Relaxed structures from a DFT study of an O vacancy in a stack of monoclinic HfO2(001) between TaN(001) electrodes

They can include metastable forms and reference structures, such as a clean host or a free molecule. Learned potentials proposed many of the starting structures, and made any amorphous part.

A periodic cell (Hf60N65O119Ta65), relaxed in r2SCAN:
309
Lattice="11.465 0 0 0.1213 11.555 0 -0.4724 -0.1275 27.6599" pbc="T T T"
N 3.853 3.576 0.018
Ta 5.305 8.238 0.005
N 7.366 9.006 0.034
Ta 2.689 10.214 0.037
Ta 6.732 11.223 0.015
Ta 11.322 0.121 0.08
Ta 8.793 2.343 0.068
Ta 1.75 3.243 0.091
Ta 5.958 3.825 0.112
Ta 10.248 4.713 0.14
Ta 7.63 6.786 0.051
Ta 0.94 7.466 0.138
Ta 9.688 9.337 0.107
N 9.231 11.541 0.109
N 8.105 4.448 0.174
N 0.952 5.245 0.15
Ta 3.139 5.779 0.226
N 3.081 7.972 0.243
Ta 6.182 1.688 1.99
Ta 5.805 6.43 2.034
Ta 9.965 7.358 2.037
Ta 0.285 9.776 2.049
Ta 4.597 10.745 2.049
Ta 2.139 0.707 2.139
Ta 10.691 2.696 2.062
Ta 9.234 0.066 2.225
N 11.378 0.529 2.17
N 8.393 2.054 2.197
N 1.458 3.047 2.198
Ta 3.596 3.741 2.204
N 5.997 4.003 2.225
N 10.351 5.007 2.227
N 7.965 6.646 2.168
N 5.127 8.549 2.175
Ta 7.362 8.847 2.227
N 2.469 10 2.196
N 6.9 11.119 2.158
N 4.091 1.474 2.301
Ta 8.222 4.216 2.343
Ta 1.144 5.309 2.304
N 3.884 5.844 2.251
N 0.602 7.584 2.309
Ta 2.764 7.7 2.282
N 9.492 9.51 2.308
N 4.647 10.516 4.239
N 1.939 1.004 4.313
N 6.345 1.829 4.287
N 10.919 2.607 4.318
N 3.929 3.553 4.332
Ta 10.126 4.55 4.307
N 8.07 5.02 4.288
Ta 7.78 7.028 4.302
N 9.988 7.346 4.309
N 7.461 9.26 4.288
N 0.442 9.767 4.268
Ta 2.546 10.377 4.348
N 8.771 0.052 4.408
Ta 11.124 0.447 4.373
Ta 8.552 2.192 4.402
Ta 1.712 3.295 4.361
Ta 6.205 3.954 4.352
N 0.653 5.185 4.351
Ta 3.363 5.807 4.382
N 5.601 6.247 4.352
N 3.008 8.058 4.405
Ta 5.352 8.418 4.36
Ta 9.74 9.611 4.426
Ta 4.22 1.217 4.501
Ta 0.763 7.351 4.48
Ta 6.684 11.238 4.456
Ta 8.173 4.327 6.287
N 10.355 4.675 6.428
Ta 1.037 5.215 6.445
N 8.009 6.681 6.439
Ta 7.272 8.796 6.361
N 0.18 0.69 6.479
Ta 2.3 0.827 6.501
Ta 10.558 2.494 6.538
N 1.471 3.056 6.488
Ta 3.592 3.883 6.476
N 5.986 4.061 6.517
N 3.794 6.02 6.538
Ta 10.129 6.918 6.512
Ta 2.691 7.821 6.513
N 0.559 8.011 6.508
N 5 8.481 6.504
N 9.482 9.305 6.53
Ta 0.141 10.071 6.456
N 2.464 10.136 6.474
Ta 4.729 10.643 6.495
N 7.025 11.002 6.549
Ta 8.989 0.029 6.613
Ta 6.282 1.617 6.58
N 4.179 1.891 6.584
N 8.351 2.23 6.646
Ta 5.815 6.361 6.63
Ta 11.162 0.525 8.55
N 8.145 4.461 8.502
Ta 10.18 4.98 8.534
Ta 3.024 5.851 8.539
Ta 0.6 7.235 8.514
Ta 4.323 0.923 8.573
Ta 1.913 3.21 8.58
N 3.872 3.829 8.612
Ta 6.039 4.233 8.638
Ta 7.719 6.631 8.643
Ta 5.427 8.371 8.581
N 7.398 8.862 8.573
Ta 9.602 9.49 8.611
N 0.145 9.806 8.624
Ta 2.132 10.379 8.569
N 4.739 10.379 8.605
N 2.078 1.018 8.665
Ta 8.481 1.943 8.737
N 9.897 7.171 8.658
N 2.636 8.124 8.742
Ta 6.916 11.099 8.652
N 10.51 2.74 8.773
N 0.944 5.09 8.765
N 6.303 1.779 8.861
N 5.453 6.235 8.928
N 8.988 -0.04 8.969
O 0.023 1.266 10.643
O 10.067 5.04 10.581
O 5.139 8.249 10.622
O 1.754 10.194 10.631
O 4.205 0.081 10.69
O 2.373 3.075 10.664
O 6.338 4.205 10.735
O 3.15 6.163 10.7
O 0.431 7.402 10.652
O 9.488 8.93 10.65
O 6.881 10.699 10.669
Hf 2.278 8.15 10.818
O 7.699 6.701 10.857
Hf 10.511 3.096 11.011
Hf 5.755 6.211 11.136
Hf 9.942 6.953 11.447
Hf 3.4 1.612 11.56
Hf 5.103 10.018 11.625
Hf 7.176 2.58 11.699
Hf 8.437 10.114 11.818
Hf 2.504 4.682 11.939
Hf 0.54 11.335 11.881
O 5.213 2.166 12.184
O 0.522 4.312 12.228
O 9.983 11.268 12.184
O 3.36 9.033 12.308
O 9.176 2.792 12.607
O 2.182 0.474 12.749
O 4.473 5.012 12.712
O 6.739 9.646 12.942
O 7.545 0.643 12.998
O 9.72 5.519 13.114
O 5.67 7.179 13.061
O 2.974 2.955 13.209
O 9.036 8.392 13.161
O 0.84 9.715 13.164
O -0.055 1.206 13.544
O 6.904 3.651 13.454
O 2.193 6.017 13.49
O 4.626 10.886 13.471
Hf 9.408 0.928 13.949
Hf 0.146 5.549 13.921
Hf 4.912 3.275 14.011
Hf 2.726 10.101 14
Hf 7.215 7.895 14.117
Hf 8.634 4.283 14.335
Hf 4.062 6.51 14.31
Hf 10.904 8.755 14.292
Hf 6.387 11.259 14.442
Hf 1.617 1.909 14.456
O 9.886 10.604 14.693
O 0.774 3.726 14.847
O 7.715 6.069 14.798
O 3.26 8.352 14.822
O 5.436 1.525 14.887
O 9.487 2.552 15.325
O 4.965 4.885 15.349
O 0.358 7.164 15.33
O 2.584 0.236 15.378
O 7.243 9.511 15.42
O 7.949 0.501 15.662
O 3.413 2.804 15.738
O 10.268 5.084 15.654
O 5.739 7.428 15.695
O 1.219 9.692 15.658
O 9.77 8.462 16.102
O 7.51 3.909 16.185
O 2.977 6.188 16.152
O 5.273 10.856 16.201
O 0.634 1.598 16.272
Hf 11.187 3.415 16.617
Hf 6.611 5.712 16.619
Hf 2.066 8.006 16.567
Hf 8.97 10.34 16.576
Hf 4.281 1.132 16.658
Hf 8 2.132 17.03
Hf 10.333 6.718 16.992
Hf 5.792 9.06 17.042
Hf 1.268 11.315 17.009
Hf 3.442 4.44 17.052
O 10.707 11.078 17.328
O 8.337 6.383 17.425
O 3.791 8.7 17.432
O 6.021 1.745 17.52
O 1.458 4.07 17.479
O 0.765 6.998 17.941
O 3.007 0.082 17.995
O 9.896 2.374 18.004
O 5.344 4.7 18.02
O 7.681 9.322 17.962
O 8.313 0.238 18.249
O 1.513 9.457 18.222
O 10.639 4.829 18.275
O 6.087 7.156 18.33
O 3.769 2.556 18.377
O 9.975 7.68 18.837
O 5.418 10.129 18.849
O 0.762 0.792 18.919
O 7.649 3.166 18.886
O 3.08 5.491 18.858
Hf 10.222 0.494 19.203
Hf 7.979 7.416 19.244
Hf 3.409 9.763 19.192
Hf 5.651 2.837 19.328
Hf 1.064 5.156 19.262
Hf 0.255 8.422 19.583
Hf 7.151 10.82 19.604
Hf 2.466 1.581 19.713
Hf 9.406 3.818 19.67
Hf 4.817 6.118 19.7
O 10.596 10.123 19.819
O 8.47 5.612 20.094
O 3.971 7.965 20.074
O 6.216 1.105 20.221
O 1.583 3.42 20.195
O 1.18 6.787 20.537
O 7.995 9.119 20.497
O 3.495 11.429 20.576
O 10.299 2.139 20.655
O 5.715 4.459 20.68
O 1.947 9.35 20.747
O 8.727 0.101 20.844
O 10.986 4.725 20.9
O 6.535 6.987 21.009
O 4.21 2.443 21.075
O 1.508 1.316 21.547
O 3.641 5.755 21.503
O 10.693 8.11 21.503
O 6.093 10.531 21.471
O 8.274 3.426 21.62
Hf 9.718 9.856 21.736
Hf 2.753 7.613 21.773
Hf 0.443 3.06 21.933
Hf 7.412 5.24 21.906
Hf 5.131 0.806 22.033
O 0.037 10.855 22.131
Hf 2.124 10.975 22.113
Hf 8.743 1.561 22.249
Hf 6.455 8.732 22.159
Hf 10.855 6.276 22.435
Hf 4.242 4.125 22.49
O 4.517 8.169 22.749
O 8.913 6.004 22.961
O 8.315 8.923 22.981
O 2.299 3.381 23.079
O 1.511 6.696 23.212
O 2.279 9.12 23.244
O 3.989 11.186 23.192
O 5.93 5.067 23.293
O 10.457 2.024 23.356
O 0.036 4.507 23.376
O 9.168 11.327 23.419
O 4.632 2.18 23.712
O 1.575 0.438 24.045
Hf -0.387 -0.051 24.081
O 6.151 9.455 24.083
O 10.815 7.1 24.308
O 3.603 5.068 24.366
Hf 4.099 9.388 24.398
O -0.307 9.637 24.484
Hf 1.616 5.025 24.581
Hf 7.943 10.15 24.634
Hf 2.74 1.88 24.678
Hf 1.061 8.279 24.719
Hf 6.119 1.848 25.264
Hf 5.321 5.805 25.328
Hf 10.185 2.747 25.521
O 1.26 3.12 25.523
Hf 9.226 6.723 25.454
O 8.221 2.246 25.57
O 7.228 6.434 25.566
O 4.576 7.782 25.562
O 6.746 11.399 25.639
O 5.732 3.809 25.727
O 9.844 4.753 25.674
O 8.897 8.849 25.716
O 2.422 9.544 25.669
O 10.632 0.676 25.814
O 1.474 6.57 25.91
N 0.009 9.431 27.428
N 6.093 1.667 27.485
N 5.021 5.877 27.507
N 9.49 6.877 27.543
N 4.315 10.442 27.483
N 1.549 0.782 27.628
Ta 3.801 1.205 27.606
N 10.544 2.534 27.578

A periodic cell (Hf60N65O119Ta65), relaxed in HSE06:
309
Lattice="11.465 0 0 0.1213 11.555 0 -0.4724 -0.1275 27.6599" pbc="T T T"
N 3.782 3.627 0.016
N 7.344 8.913 0.016
Ta 6.767 11.314 0.04
Ta 11.221 0.171 0.143
Ta 8.796 2.412 0.065
Ta 1.743 3.099 0.147
Ta 5.845 3.85 0.112
Ta 10.306 4.694 0.138
Ta 7.697 6.685 0.053
Ta 5.362 8.224 0.051
Ta 9.418 9.158 0.118
Ta 2.774 10.188 0.088
N 9.167 11.486 0.1
N 8.114 4.454 0.196
N 0.962 5.231 0.196
Ta 0.834 7.564 0.167
Ta 3.028 5.877 0.273
N 3.064 8.038 0.267
Ta 6.183 1.67 2.008
Ta 5.805 6.425 2.041
Ta 9.964 7.316 2.036
Ta 2.103 0.716 2.138
Ta 10.67 2.709 2.077
Ta 0.266 9.865 2.125
Ta 4.572 10.721 2.083
Ta 9.241 0.036 2.179
N 8.404 2.043 2.182
N 1.451 3.045 2.239
Ta 3.577 3.775 2.21
N 5.985 3.994 2.212
N 10.336 4.997 2.24
N 7.955 6.649 2.182
N 5.094 8.541 2.195
N 6.885 11.096 2.168
N 11.363 0.575 2.264
N 4.062 1.458 2.279
Ta 1.128 5.303 2.34
N 3.883 5.88 2.259
N 0.592 7.612 2.326
Ta 2.732 7.725 2.305
Ta 7.338 8.867 2.266
N 9.522 9.471 2.313
N 2.447 10.028 2.251
Ta 8.208 4.223 2.356
N 1.963 0.973 4.315
N 6.33 1.846 4.27
N 10.872 2.589 4.326
N 3.92 3.56 4.33
Ta 10.098 4.546 4.328
N 8.051 5.022 4.287
Ta 7.771 7.031 4.305
N 9.974 7.322 4.313
Ta 5.355 8.432 4.35
N 7.449 9.265 4.323
N 0.432 9.757 4.318
N 4.63 10.51 4.263
N 8.787 0.033 4.364
Ta 11.115 0.435 4.441
Ta 8.532 2.182 4.387
Ta 1.711 3.306 4.383
Ta 6.197 3.957 4.362
N 0.602 5.163 4.364
Ta 3.384 5.822 4.386
N 5.609 6.257 4.352
N 3.011 8.047 4.407
Ta 2.511 10.366 4.412
Ta 4.236 1.211 4.474
Ta 0.73 7.344 4.496
Ta 9.717 9.587 4.457
Ta 6.678 11.257 4.482
Ta 8.166 4.322 6.278
N 10.34 4.639 6.436
Ta 1.032 5.189 6.436
N 7.996 6.675 6.438
Ta 7.28 8.784 6.369
N 0.261 0.661 6.492
Ta 2.34 0.808 6.498
Ta 6.3 1.625 6.545
Ta 10.574 2.436 6.54
N 1.482 3.04 6.48
Ta 3.592 3.862 6.483
N 5.994 4.058 6.508
N 3.794 6.002 6.538
Ta 10.114 6.907 6.527
Ta 2.677 7.802 6.505
N 0.545 8.002 6.516
N 5 8.449 6.505
N 9.471 9.289 6.535
Ta 0.106 10.065 6.472
N 2.452 10.123 6.508
Ta 4.759 10.605 6.498
Ta 8.973 0.01 6.59
N 4.198 1.885 6.559
N 8.369 2.228 6.644
Ta 5.811 6.357 6.635
N 7.009 10.988 6.563
Ta 11.201 0.523 8.534
Ta 4.349 0.91 8.543
N 8.147 4.458 8.493
Ta 10.171 4.971 8.521
Ta 3.017 5.832 8.525
Ta 0.61 7.208 8.504
Ta 1.935 3.185 8.561
N 3.889 3.816 8.609
Ta 6.043 4.247 8.618
Ta 7.721 6.613 8.648
Ta 5.435 8.354 8.578
N 7.402 8.844 8.568
Ta 9.613 9.49 8.599
N 0.157 9.822 8.627
Ta 2.166 10.376 8.574
N 4.713 10.353 8.625
Ta 6.883 11.069 8.649
N 2.103 1.01 8.665
Ta 8.479 1.911 8.712
N 0.934 5.065 8.748
N 9.905 7.15 8.674
N 2.627 8.1 8.73
N 6.326 1.738 8.829
N 10.488 2.718 8.767
N 5.456 6.233 8.916
N 9.086 11.495 8.919
O 0.034 1.256 10.636
O 10.074 5.023 10.575
O 0.445 7.396 10.632
O 5.138 8.24 10.617
O 9.494 8.937 10.642
O 1.785 10.183 10.622
O 4.246 0.121 10.679
O 2.415 3.06 10.663
O 6.339 4.199 10.721
O 3.151 6.149 10.689
O 6.893 10.681 10.661
O 7.712 6.691 10.845
Hf 2.292 8.129 10.806
Hf 10.498 3.077 10.981
Hf 5.769 6.209 11.116
Hf 9.951 6.945 11.413
Hf 3.41 1.606 11.58
Hf 5.104 10.022 11.601
Hf 7.178 2.592 11.697
Hf 8.442 10.106 11.823
Hf 2.51 4.671 11.932
Hf 0.547 11.325 11.87
O 5.226 2.173 12.196
O 0.535 4.306 12.226
O 9.995 11.254 12.185
O 3.369 9.029 12.302
O 9.171 2.783 12.598
O 2.182 0.469 12.745
O 4.468 5.005 12.72
O 6.728 9.638 12.934
O 7.56 0.62 12.994
O 9.729 5.514 13.107
O 5.686 7.156 13.056
O 2.984 2.944 13.215
O 9.031 8.401 13.154
O 0.85 9.723 13.169
O 4.629 10.899 13.445
O -0.048 1.201 13.531
O 6.913 3.654 13.451
O 2.2 6.013 13.481
Hf 9.418 0.927 13.94
Hf 0.155 5.551 13.906
Hf 4.922 3.28 14.013
Hf 2.738 10.098 13.992
Hf 7.217 7.895 14.113
Hf 8.642 4.289 14.335
Hf 4.067 6.506 14.306
Hf 10.909 8.753 14.286
Hf 6.388 11.26 14.434
Hf 1.613 1.909 14.455
O 9.896 10.604 14.694
O 7.724 6.073 14.805
O 3.268 8.35 14.822
O 5.443 1.524 14.89
O 0.781 3.725 14.85
O 9.488 2.556 15.32
O 0.36 7.167 15.334
O 2.583 0.24 15.375
O 4.97 4.889 15.353
O 7.242 9.517 15.412
O 10.279 5.085 15.649
O 7.957 0.501 15.655
O 3.427 2.806 15.743
O 5.753 7.429 15.693
O 1.236 9.689 15.66
O 2.983 6.187 16.147
O 9.771 8.461 16.087
O 7.516 3.912 16.18
O 5.269 10.853 16.186
O 0.631 1.597 16.262
Hf 11.193 3.416 16.612
Hf 6.62 5.712 16.617
Hf 2.074 8.002 16.564
Hf 8.974 10.338 16.564
Hf 4.287 1.131 16.654
Hf 8 2.134 17.026
Hf 10.339 6.721 16.99
Hf 5.792 9.063 17.038
Hf 1.27 11.315 17.007
Hf 3.444 4.442 17.056
O 10.71 11.076 17.33
O 8.345 6.385 17.43
O 3.796 8.7 17.437
O 6.025 1.746 17.524
O 1.463 4.07 17.487
O 3.006 0.087 17.993
O 9.894 2.385 18.002
O 5.343 4.707 18.023
O 0.768 7.005 17.95
O 7.678 9.332 17.955
O 8.322 0.242 18.243
O 1.524 9.461 18.226
O 10.649 4.835 18.272
O 6.099 7.156 18.331
O 3.777 2.556 18.381
O 9.98 7.703 18.822
O 5.42 10.14 18.836
O 0.765 0.808 18.904
O 7.653 3.174 18.878
O 3.084 5.499 18.858
Hf 10.227 0.505 19.189
Hf 7.989 7.426 19.237
Hf 3.414 9.769 19.191
Hf 5.659 2.846 19.327
Hf 1.071 5.163 19.262
Hf 0.258 8.432 19.589
Hf 7.149 10.836 19.597
Hf 2.465 1.586 19.712
Hf 9.407 3.831 19.668
Hf 4.821 6.126 19.703
O 10.619 10.145 19.828
O 8.478 5.623 20.1
O 3.98 7.971 20.08
O 6.22 1.115 20.222
O 1.59 3.426 20.204
O 7.989 9.134 20.487
O 1.17 6.791 20.558
O 3.486 11.437 20.574
O 10.298 2.148 20.656
O 5.723 4.47 20.683
O 8.737 0.112 20.841
O 1.961 9.35 20.754
O 10.991 4.725 20.891
O 6.552 6.996 21.013
O 4.224 2.45 21.083
O 1.492 1.31 21.537
O 3.65 5.762 21.503
O 10.676 8.118 21.484
O 6.089 10.543 21.456
O 8.282 3.434 21.617
Hf 9.715 9.874 21.725
Hf 2.77 7.62 21.781
Hf 0.443 3.061 21.926
Hf 7.424 5.249 21.909
Hf 5.138 0.813 22.032
Hf 6.462 8.749 22.149
Hf 2.128 10.977 22.123
O 0.046 10.812 22.181
Hf 8.758 1.573 22.251
Hf 10.883 6.295 22.421
Hf 4.256 4.136 22.5
O 4.534 8.176 22.752
O 8.935 6.008 22.967
O 8.313 8.958 22.973
O 2.308 3.374 23.095
O 1.538 6.708 23.23
O 3.988 11.198 23.186
O 5.938 5.07 23.294
O 2.3 9.125 23.258
O 10.457 2.034 23.365
O 0.069 4.529 23.351
O 9.191 11.325 23.419
O 4.632 2.195 23.718
O 1.575 0.467 24.043
Hf -0.378 -0.065 24.117
O 6.16 9.49 24.067
O 10.839 7.126 24.286
O 3.604 5.077 24.375
Hf 4.12 9.394 24.4
Hf 1.613 5.039 24.586
O -0.253 9.652 24.608
Hf 7.94 10.174 24.641
Hf 2.729 1.915 24.672
Hf 1.102 8.281 24.755
Hf 6.115 1.876 25.275
Hf 5.325 5.829 25.343
Hf 9.243 6.704 25.413
O 1.271 3.139 25.547
O 8.205 2.273 25.587
Hf 10.176 2.732 25.551
O 7.253 6.387 25.57
O 4.611 7.797 25.572
O 6.731 11.434 25.639
O 9.893 4.752 25.68
O 8.837 8.803 25.687
O 2.48 9.55 25.687
O 10.572 0.659 25.826
O 5.712 3.832 25.754
O 1.458 6.564 25.944
N 6.084 1.728 27.496
N 5.028 5.903 27.516
N 9.525 6.861 27.513
N 4.355 10.524 27.525
N 1.557 0.799 27.624
Ta 3.821 1.256 27.636
N 10.55 2.474 27.601
N -0.134 9.565 27.575
